Relaxed structures from a DFT study of Zn on Mo's site at the 1/2⟨111⟩ edge dislocation in Mo (Im-3m)

They can include metastable forms and reference structures, such as a clean host or a free molecule. Learned potentials proposed many of the starting structures, and made any amorphous part.

The defect in the dipole's cell (Mo608Zn), relaxed in PBEsol with the first 428 atoms held:
609
Lattice="39.4671 0 0 0.48 30.9928 -2.5555 0 0 7.6665" pbc="T T T"
Mo 0.737 15.525 -1.279
Mo 19.166 15.548 -1.276
Mo 3.352 15.666 -1.283
Mo 16.553 15.688 -1.271
Mo 5.978 15.79 -1.285
Mo 13.926 15.808 -1.269
Mo 8.623 15.868 -1.281
Mo 11.278 15.875 -1.274
Mo 19.305 20.083 -1.265
Mo 3.249 20.169 -1.292
Mo 16.651 20.191 -1.264
Mo 5.921 20.255 -1.288
Mo 8.605 20.305 -1.281
Mo 11.294 20.31 -1.274
Mo 13.979 20.27 -1.267
Mo 19.516 24.539 -1.283
Mo 3.116 24.606 -1.279
Mo 16.776 24.633 -1.279
Mo 5.853 24.684 -1.278
Mo 8.585 24.732 -1.278
Mo 11.314 24.739 -1.277
Mo 14.043 24.704 -1.277
Mo 39.632 28.833 -1.274
Mo 19.711 28.874 -1.284
Mo 2.982 28.958 -1.275
Mo 16.897 29.002 -1.282
Mo 5.782 29.067 -1.276
Mo 8.563 29.141 -1.276
Mo 14.105 29.103 -1.283
Mo 11.332 29.156 -1.281
Mo 7.921 9.15 -0.061
Mo 0.536 0.027 -0.001
Mo 17.433 0.123 -0.001
Mo 3.369 0.162 -0.002
Mo 6.193 0.287 -0.003
Mo 14.602 0.259 -0.001
Mo 8.998 0.365 -0.001
Mo 11.792 0.355 -0.001
Mo 26 4.092 0.002
Mo 28.751 4.053 -0.001
Mo 31.499 4.063 -0.003
Mo 34.255 4.121 -0.004
Mo 23.237 4.174 0.003
Mo 37.024 4.211 -0.005
Mo 0.342 4.321 -0.009
Mo 20.457 4.281 0.006
Mo 3.151 4.448 -0.015
Mo 17.654 4.41 0.012
Mo 6.005 4.602 -0.018
Mo 14.806 4.567 0.015
Mo 11.882 4.737 0
Mo 8.942 4.756 -0.001
Mo 26.061 8.509 -0.007
Mo 28.769 8.474 -0.003
Mo 31.477 8.481 0.001
Mo 34.185 8.527 0.005
Mo 23.36 8.578 -0.009
Mo 36.887 8.604 0.007
Mo 20.668 8.673 -0.008
Mo 39.581 8.703 0.005
Mo 2.783 8.817 0
Mo 17.996 8.785 -0.003
Mo 15.368 8.926 0.015
Mo 5.402 8.957 -0.021
Mo 10.372 9.237 0.008
Mo 23.472 13.054 -0.015
Mo 20.845 13.179 -0.012
Mo 39.395 13.207 0.009
Mo 2.541 13.349 0.006
Mo 18.233 13.32 -0.008
Mo 5.145 13.5 0.004
Mo 15.631 13.474 -0.004
Mo 7.76 13.626 0.002
Mo 13.021 13.609 -0.001
Mo 10.391 13.67 0
Mo 2.426 17.883 -0.013
Mo 18.353 17.864 0.012
Mo 5.066 17.995 -0.012
Mo 15.719 17.981 0.014
Mo 7.724 18.072 -0.007
Mo 10.396 18.096 0.002
Mo 13.065 18.064 0.01
Mo 2.286 22.367 -0.008
Mo 15.813 22.448 0.007
Mo 18.508 22.36 0.006
Mo 4.986 22.452 -0.007
Mo 7.693 22.509 -0.004
Mo 10.401 22.529 0.001
Mo 13.109 22.507 0.004
Mo 2.124 26.756 0.004
Mo 18.688 26.756 -0.007
Mo 4.898 26.854 0.002
Mo 7.657 26.924 0.001
Mo 10.407 26.95 0
Mo 13.156 26.926 -0.003
Mo 15.914 26.857 -0.004
Mo 24.531 30.783 -0.001
Mo 21.696 30.924 -0.001
Mo 38.594 30.931 -0.001
Mo 12.836 9.119 0.058
Mo 4.847 6.682 1.25
Mo 7.726 6.818 1.226
Mo 30.587 1.847 1.276
Mo 25.041 1.926 1.281
Mo 27.819 1.855 1.279
Mo 33.362 1.905 1.274
Mo 22.242 2.038 1.281
Mo 36.157 2.006 1.274
Mo 38.969 2.127 1.272
Mo 19.421 2.17 1.283
Mo 2.33 2.26 1.269
Mo 16.58 2.319 1.285
Mo 5.179 2.408 1.269
Mo 8.033 2.543 1.271
Mo 13.721 2.477 1.281
Mo 10.875 2.571 1.279
Mo 25.12 6.316 1.276
Mo 27.85 6.268 1.276
Mo 30.578 6.262 1.276
Mo 33.309 6.298 1.277
Mo 22.385 6.396 1.278
Mo 36.044 6.367 1.277
Mo 19.643 6.496 1.283
Mo 38.785 6.46 1.275
Mo 2.066 6.567 1.267
Mo 16.886 6.612 1.296
Mo 14.068 6.742 1.31
Mo 11.056 6.852 1.3
Mo 27.882 10.699 1.27
Mo 30.571 10.69 1.277
Mo 33.258 10.725 1.284
Mo 22.534 10.842 1.262
Mo 25.2 10.752 1.264
Mo 35.934 10.801 1.29
Mo 38.594 10.906 1.29
Mo 1.764 11.03 1.288
Mo 19.887 10.957 1.265
Mo 17.268 11.093 1.27
Mo 4.369 11.178 1.281
Mo 14.681 11.264 1.281
Mo 6.945 11.353 1.271
Mo 12.107 11.42 1.286
Mo 9.524 11.462 1.274
Mo 20.036 15.499 1.276
Mo 1.608 15.573 1.275
Mo 17.425 15.642 1.284
Mo 4.225 15.71 1.271
Mo 6.857 15.822 1.271
Mo 14.804 15.772 1.287
Mo 9.509 15.879 1.276
Mo 12.163 15.86 1.284
Mo 4.138 20.201 1.263
Mo 14.872 20.248 1.29
Mo 17.538 20.157 1.291
Mo 6.814 20.276 1.27
Mo 9.502 20.311 1.276
Mo 12.19 20.302 1.284
Mo 4.029 24.635 1.277
Mo 17.689 24.604 1.276
Mo 6.765 24.704 1.276
Mo 9.495 24.739 1.278
Mo 12.223 24.732 1.278
Mo 14.953 24.684 1.278
Mo 20.653 28.828 1.27
Mo 1.106 28.876 1.282
Mo 3.917 28.997 1.28
Mo 17.833 28.961 1.272
Mo 6.712 29.097 1.28
Mo 12.255 29.145 1.275
Mo 15.033 29.074 1.272
Mo 9.486 29.154 1.278
Mo 37.95 4.246 2.55
Mo 1.275 4.361 2.545
Mo 4.096 4.495 2.539
Mo 6.971 4.659 2.537
Mo 26.964 8.493 2.55
Mo 21.564 8.639 2.547
Mo 24.26 8.552 2.547
Mo 6.254 9.014 2.521
Mo 8.748 9.203 2.507
Mo 21.718 13.135 2.542
Mo 19.102 13.271 2.546
Mo 3.303 17.923 2.542
Mo 5.95 18.025 2.544
Mo 3.185 22.398 2.547
Mo 5.887 22.475 2.549
Mo 19.617 26.718 2.547
Mo 1.48 0.072 2.554
Mo 18.378 0.075 2.554
Mo 4.312 0.206 2.554
Mo 15.544 0.216 2.554
Mo 7.13 0.321 2.553
Mo 12.727 0.331 2.556
Mo 9.93 0.373 2.554
Mo 24.16 4.143 2.558
Mo 26.917 4.074 2.557
Mo 29.666 4.051 2.554
Mo 32.417 4.078 2.552
Mo 35.176 4.148 2.552
Mo 21.386 4.243 2.561
Mo 18.592 4.365 2.566
Mo 15.761 4.51 2.57
Mo 12.871 4.684 2.567
Mo 9.923 4.78 2.555
Mo 29.671 8.472 2.554
Mo 32.38 8.492 2.558
Mo 35.087 8.55 2.561
Mo 37.787 8.635 2.562
Mo 1.008 8.739 2.56
Mo 18.882 8.746 2.551
Mo 3.665 8.86 2.552
Mo 16.235 8.876 2.562
Mo 13.665 9.045 2.599
Mo 11.18 9.222 2.593
Mo 37.646 13.12 2.566
Mo 0.801 13.253 2.564
Mo 3.409 13.399 2.561
Mo 16.498 13.422 2.551
Mo 6.015 13.547 2.559
Mo 13.892 13.569 2.553
Mo 8.635 13.652 2.557
Mo 11.269 13.661 2.556
Mo 19.227 17.82 2.566
Mo 16.6 17.945 2.569
Mo 13.952 18.041 2.567
Mo 8.614 18.086 2.55
Mo 11.287 18.092 2.56
Mo 19.405 22.326 2.561
Mo 16.712 22.421 2.562
Mo 8.596 22.52 2.553
Mo 11.304 22.526 2.557
Mo 14.012 22.491 2.56
Mo 3.05 26.791 2.558
Mo 16.837 26.826 2.55
Mo 5.819 26.882 2.557
Mo 8.574 26.938 2.556
Mo 11.323 26.948 2.554
Mo 14.074 26.907 2.552
Mo 36.706 30.841 2.555
Mo 22.642 30.876 2.555
Mo 39.539 30.976 2.555
Mo 28.742 1.844 3.833
Mo 25.969 1.896 3.836
Mo 31.511 1.86 3.83
Mo 34.292 1.935 3.829
Mo 23.177 1.997 3.836
Mo 37.092 2.045 3.829
Mo 20.364 2.124 3.837
Mo 0.443 2.17 3.827
Mo 3.277 2.308 3.824
Mo 17.53 2.267 3.84
Mo 14.674 2.425 3.839
Mo 6.132 2.458 3.825
Mo 8.98 2.568 3.826
Mo 11.822 2.555 3.837
Mo 26.031 6.296 3.831
Mo 28.759 6.262 3.831
Mo 31.488 6.269 3.831
Mo 34.22 6.318 3.832
Mo 23.297 6.366 3.832
Mo 36.957 6.397 3.832
Mo 0.233 6.494 3.828
Mo 20.558 6.461 3.835
Mo 2.987 6.605 3.816
Mo 17.809 6.572 3.845
Mo 5.788 6.724 3.801
Mo 8.73 6.847 3.791
Mo 26.093 10.73 3.821
Mo 28.778 10.691 3.827
Mo 31.467 10.697 3.834
Mo 34.152 10.747 3.842
Mo 23.421 10.809 3.817
Mo 36.823 10.834 3.845
Mo 20.767 10.916 3.819
Mo 39.476 10.945 3.845
Mo 18.138 11.045 3.824
Mo 2.636 11.076 3.842
Mo 5.231 11.236 3.833
Mo 15.54 11.203 3.832
Mo 7.805 11.399 3.826
Mo 12.967 11.376 3.841
Mo 10.387 11.468 3.835
Mo 20.905 15.451 3.829
Mo 2.48 15.62 3.828
Mo 18.296 15.595 3.837
Mo 15.679 15.732 3.841
Mo 5.101 15.752 3.825
Mo 7.739 15.848 3.828
Mo 13.045 15.837 3.841
Mo 10.394 15.881 3.835
Mo 2.362 20.134 3.819
Mo 18.423 20.121 3.846
Mo 5.028 20.23 3.821
Mo 15.762 20.221 3.846
Mo 7.709 20.293 3.827
Mo 10.398 20.313 3.834
Mo 13.085 20.288 3.841
Mo 2.202 24.575 3.833
Mo 18.602 24.572 3.83
Mo 4.942 24.661 3.832
Mo 7.675 24.72 3.832
Mo 10.405 24.741 3.833
Mo 13.133 24.72 3.833
Mo 15.864 24.66 3.832
Mo 21.598 28.781 3.825
Mo 2.045 28.918 3.836
Mo 18.771 28.919 3.827
Mo 4.851 29.034 3.835
Mo 15.964 29.04 3.828
Mo 7.638 29.122 3.835
Mo 13.179 29.128 3.829
Mo 10.409 29.159 3.832
Mo 15.018 6.695 3.86
Mo 12.106 6.833 3.881
Mo 19.324 0.027 5.11
Mo 2.425 0.117 5.11
Mo 5.254 0.248 5.109
Mo 16.488 0.17 5.109
Mo 8.065 0.348 5.109
Mo 13.663 0.298 5.111
Mo 10.86 0.369 5.109
Mo 25.081 4.116 5.113
Mo 27.834 4.061 5.111
Mo 30.582 4.054 5.108
Mo 33.335 4.097 5.107
Mo 22.313 4.207 5.115
Mo 36.099 4.179 5.106
Mo 19.526 4.322 5.119
Mo 38.878 4.283 5.103
Mo 2.211 4.403 5.099
Mo 5.047 4.546 5.093
Mo 16.71 4.458 5.126
Mo 13.843 4.626 5.127
Mo 7.948 4.712 5.099
Mo 10.895 4.772 5.108
Mo 25.16 8.528 5.103
Mo 27.866 8.482 5.106
Mo 30.574 8.474 5.11
Mo 33.283 8.508 5.114
Mo 22.462 8.607 5.102
Mo 35.988 8.576 5.117
Mo 19.774 8.708 5.104
Mo 38.685 8.668 5.117
Mo 1.898 8.776 5.114
Mo 17.114 8.829 5.112
Mo 4.54 8.907 5.101
Mo 14.512 8.981 5.139
Mo 7.095 9.082 5.061
Mo 9.574 9.234 5.087
Mo 22.594 13.093 5.096
Mo 19.972 13.224 5.099
Mo 38.521 13.163 5.121
Mo 1.672 13.3 5.119
Mo 4.277 13.45 5.115
Mo 17.365 13.37 5.104
Mo 14.762 13.523 5.107
Mo 6.886 13.59 5.114
Mo 12.146 13.64 5.111
Mo 9.513 13.667 5.112
Mo 1.55 17.84 5.099
Mo 20.099 17.774 5.12
Mo 17.478 17.906 5.124
Mo 4.184 17.96 5.098
Mo 14.837 18.013 5.123
Mo 6.836 18.051 5.101
Mo 9.504 18.094 5.109
Mo 12.177 18.081 5.118
Mo 4.085 22.426 5.103
Mo 17.611 22.392 5.118
Mo 6.79 22.494 5.105
Mo 9.499 22.527 5.11
Mo 12.207 22.519 5.113
Mo 14.913 22.471 5.117
Mo 1.196 26.72 5.116
Mo 20.548 26.677 5.101
Mo 3.974 26.824 5.113
Mo 17.761 26.792 5.105
Mo 6.739 26.905 5.112
Mo 9.491 26.947 5.111
Mo 12.239 26.94 5.108
Mo 14.993 26.884 5.107
Mo 23.587 30.829 5.11
Mo 37.65 30.886 5.111
Mo 20.75 30.972 5.11
Mo 12.011 9.179 5.168
Mo 6.746 6.771 6.35
Mo 29.665 1.842 6.388
Mo 26.895 1.872 6.391
Mo 32.435 1.88 6.385
Mo 24.11 1.959 6.391
Mo 35.223 1.969 6.385
Mo 21.304 2.08 6.392
Mo 38.03 2.085 6.383
Mo 1.385 2.214 6.382
Mo 18.477 2.218 6.394
Mo 4.227 2.357 6.38
Mo 15.628 2.372 6.396
Mo 7.084 2.505 6.384
Mo 12.77 2.521 6.391
Mo 9.927 2.575 6.386
Mo 24.209 6.34 6.387
Mo 26.94 6.28 6.386
Mo 29.668 6.26 6.387
Mo 32.398 6.281 6.387
Mo 35.132 6.341 6.387
Mo 21.472 6.427 6.389
Mo 37.871 6.428 6.387
Mo 1.149 6.53 6.381
Mo 18.727 6.533 6.397
Mo 3.913 6.644 6.367
Mo 15.956 6.653 6.412
Mo 13.098 6.794 6.433
Mo 9.837 6.851 6.375
Mo 26.987 10.712 6.378
Mo 29.674 10.688 6.385
Mo 32.363 10.709 6.392
Mo 24.31 10.779 6.374
Mo 35.044 10.772 6.399
Mo 21.649 10.878 6.373
Mo 37.71 10.868 6.401
Mo 0.888 10.987 6.401
Mo 19.011 11 6.377
Mo 3.505 11.125 6.396
Mo 16.403 11.146 6.383
Mo 6.089 11.297 6.385
Mo 13.826 11.325 6.396
Mo 8.665 11.438 6.381
Mo 11.248 11.452 6.396
Mo 29.685 19.526 -1.28
Mo 27.117 19.642 -1.294
Mo 32.256 19.618 -1.288
Mo 24.545 19.809 -1.281
Mo 34.847 19.757 -1.275
Mo 37.438 19.927 -1.287
Mo 21.939 19.955 -1.27
Mo 0.599 20.057 -1.291
Mo 31.26 24.075 -1.266
Mo 27.918 24.179 -1.325
Mo 25.045 24.308 -1.311
Mo 22.262 24.427 -1.292
Mo 37.078 24.397 -1.262
Mo 39.84 24.51 -1.273
Mo 28.251 28.442 -1.285
Mo 31.087 28.421 -1.274
Mo 33.93 28.532 -1.272
Mo 25.396 28.58 -1.285
Mo 22.542 28.733 -1.286
Mo 36.789 28.69 -1.272
Mo 34.27 24.275 -1.236
Mo 28.935 21.791 -0.107
Mo 28.785 12.912 -0.006
Mo 31.456 12.914 0.002
Mo 26.118 12.959 -0.013
Mo 34.121 12.976 0.01
Mo 36.768 13.078 0.011
Mo 28.807 17.347 -0.003
Mo 31.442 17.348 0
Mo 26.189 17.445 -0.001
Mo 34.053 17.46 -0.005
Mo 23.581 17.584 0.002
Mo 36.665 17.599 -0.005
Mo 20.973 17.729 0.008
Mo 39.271 17.749 -0.01
Mo 26.438 21.972 -0.048
Mo 23.85 22.128 -0.013
Mo 36.411 22.141 0.004
Mo 21.192 22.252 0.004
Mo 39.065 22.266 -0.004
Mo 30.133 26.202 -0.007
Mo 27.188 26.33 -0.013
Mo 33.061 26.314 0.012
Mo 24.305 26.495 -0.019
Mo 35.967 26.502 0.016
Mo 21.481 26.635 -0.012
Mo 38.795 26.641 0.008
Mo 30.144 30.624 -0.001
Mo 27.348 30.671 -0.002
Mo 32.939 30.674 0.001
Mo 35.758 30.792 0
Mo 31.353 21.781 0.06
Mo 33.828 21.975 0.051
Mo 28.983 24.141 1.239
Mo 25.997 24.267 1.24
Mo 27.908 15.142 1.271
Mo 30.564 15.128 1.277
Mo 25.27 15.234 1.268
Mo 33.217 15.174 1.282
Mo 35.847 15.291 1.283
Mo 22.649 15.36 1.271
Mo 38.464 15.428 1.28
Mo 30.555 19.535 1.279
Mo 27.978 19.599 1.265
Mo 33.137 19.643 1.284
Mo 25.405 19.747 1.271
Mo 35.707 19.819 1.275
Mo 22.813 19.91 1.282
Mo 20.188 20.042 1.288
Mo 38.311 19.972 1.267
Mo 1.478 20.097 1.263
Mo 32.312 24.165 1.321
Mo 35.212 24.318 1.307
Mo 23.186 24.386 1.256
Mo 38.003 24.436 1.29
Mo 1.287 24.543 1.279
Mo 20.43 24.502 1.271
Mo 29.199 28.424 1.272
Mo 32.029 28.447 1.283
Mo 26.351 28.528 1.272
Mo 34.883 28.583 1.282
Mo 23.492 28.683 1.269
Mo 37.739 28.74 1.284
Mo 27.007 12.94 2.544
Mo 24.353 13.022 2.541
Mo 37.533 17.651 2.549
Mo 0.677 17.795 2.544
Mo 29.728 21.779 2.544
Mo 27.264 21.895 2.475
Mo 24.719 22.08 2.539
Mo 0.493 22.3 2.547
Mo 28.187 26.265 2.548
Mo 25.26 26.44 2.537
Mo 22.417 26.59 2.54
Mo 29.676 12.905 2.553
Mo 32.347 12.931 2.56
Mo 35.008 13.004 2.566
Mo 29.68 17.335 2.553
Mo 27.064 17.41 2.554
Mo 32.315 17.374 2.554
Mo 24.449 17.533 2.556
Mo 34.928 17.5 2.552
Mo 21.844 17.682 2.562
Mo 34.672 22.039 2.58
Mo 22.083 22.214 2.553
Mo 37.289 22.186 2.558
Mo 31.115 26.217 2.563
Mo 34.048 26.388 2.57
Mo 36.914 26.552 2.569
Mo 39.73 26.682 2.562
Mo 28.283 30.645 2.554
Mo 31.076 30.631 2.554
Mo 25.472 30.742 2.554
Mo 33.877 30.71 2.556
Mo 32.156 21.831 2.663
Mo 28.793 15.13 3.826
Mo 31.448 15.135 3.835
Mo 26.147 15.199 3.824
Mo 34.093 15.213 3.839
Mo 23.521 15.316 3.825
Mo 36.721 15.335 3.837
Mo 39.335 15.477 3.833
Mo 31.426 19.547 3.831
Mo 28.854 19.579 3.838
Mo 26.264 19.69 3.822
Mo 33.994 19.698 3.841
Mo 23.681 19.862 3.835
Mo 36.571 19.876 3.828
Mo 21.064 19.999 3.842
Mo 39.187 20.016 3.82
Mo 30.113 24.083 3.848
Mo 26.968 24.221 3.777
Mo 24.114 24.348 3.808
Mo 21.346 24.466 3.822
Mo 38.923 24.475 3.84
Mo 30.143 28.414 3.832
Mo 27.302 28.482 3.827
Mo 32.979 28.482 3.838
Mo 24.443 28.631 3.825
Mo 35.838 28.639 3.839
Mo 38.685 28.787 3.839
Mo 33.315 24.215 3.876
Mo 36.154 24.358 3.857
Mo 28.075 21.861 5.017
Mo 27.895 12.923 5.103
Mo 30.567 12.909 5.11
Mo 25.236 12.991 5.096
Mo 33.235 12.951 5.118
Mo 35.888 13.042 5.123
Mo 30.561 17.33 5.109
Mo 27.929 17.366 5.106
Mo 33.191 17.404 5.112
Mo 25.317 17.489 5.11
Mo 22.712 17.633 5.115
Mo 35.797 17.55 5.108
Mo 38.402 17.701 5.102
Zn 30.547 21.727 5.143
Mo 25.581 22.026 5.08
Mo 35.541 22.09 5.124
Mo 22.964 22.173 5.107
Mo 38.181 22.227 5.107
Mo 1.385 22.335 5.104
Mo 20.304 22.289 5.114
Mo 29.161 26.218 5.109
Mo 32.095 26.255 5.122
Mo 26.223 26.384 5.089
Mo 35.008 26.445 5.127
Mo 23.359 26.544 5.094
Mo 37.857 26.598 5.122
Mo 29.215 30.629 5.109
Mo 32.005 30.647 5.112
Mo 26.412 30.702 5.109
Mo 34.815 30.748 5.111
Mo 33.017 21.925 5.189
Mo 29.679 15.124 6.386
Mo 27.029 15.172 6.38
Mo 32.333 15.153 6.393
Mo 34.973 15.247 6.395
Mo 24.395 15.273 6.38
Mo 21.778 15.406 6.383
Mo 37.592 15.382 6.392
